Relaxed structures from a DFT study of a 5-layer stack of WS2 in AbA BcB CaC AbA BaB stacking; sites lettered from the bottom, anions in capitals

They can include metastable forms, forms that only their symmetry keeps from distorting, and reference structures, such as a clean host or a free molecule. Many lattices were held, and may come from another functional.

A free-standing sheet (10 S and 5 W atoms), relaxed in r2SCAN+rVV10:
15
Lattice="2.7482 -1.5867 0 2.7482 1.5867 0 0 0 43" pbc="T T F"
S 0 0 7.429
W 1.832 0 8.994
S 0 0 10.559
S 1.832 0 13.687
W 3.664 0 15.251
S 1.832 0 16.816
S 3.664 0 19.934
W 0 0 21.498
S 3.664 0 23.063
S 0 0 26.181
W 1.832 0 27.745
S 0 0 29.311
S 1.832 0 32.446
W 0 0 34.011
S 1.832 0 35.576

A free-standing sheet (10 S and 5 W atoms), relaxed in rev-vdW-DF2:
15
Lattice="2.7455 -1.5851 0 2.7455 1.5851 0 0 0 43" pbc="T T F"
S 0 0 7.502
W 1.83 0 9.08
S 0 0 10.66
S 1.83 0 13.711
W 3.661 0 15.29
S 1.83 0 16.87
S 3.661 0 19.92
W 0 0 21.498
S 3.661 0 23.078
S 0 0 26.128
W 1.83 0 27.707
S 0 0 29.287
S 1.83 0 32.343
W 0 0 33.923
S 1.83 0 35.502

A free-standing sheet (10 S and 5 W atoms), relaxed in optB86b-vdW:
15
Lattice="2.7439 -1.5842 0 2.7439 1.5842 0 0 0 43" pbc="T T F"
S 0 0 7.468
W 1.829 0 9.047
S 0 0 10.628
S 1.829 0 13.694
W 3.659 0 15.273
S 1.829 0 16.854
S 3.659 0 19.918
W 0 0 21.498
S 3.659 0 23.078
S 0 0 26.143
W 1.829 0 27.722
S 0 0 29.303
S 1.829 0 32.378
W 0 0 33.958
S 1.829 0 35.537

A free-standing sheet (10 S and 5 W atoms), relaxed in LDA:
15
Lattice="2.7114 -1.5654 0 2.7114 1.5654 0 0 0 43" pbc="T T F"
S 0 0 7.792
W 1.808 0 9.357
S 0 0 10.923
S 1.808 0 13.859
W 3.615 0 15.425
S 1.808 0 16.991
S 3.615 0 19.931
W 0 0 21.497
S 3.615 0 23.064
S 0 0 26.004
W 1.808 0 27.569
S 0 0 29.136
S 1.808 0 32.084
W 0 0 33.651
S 1.808 0 35.216
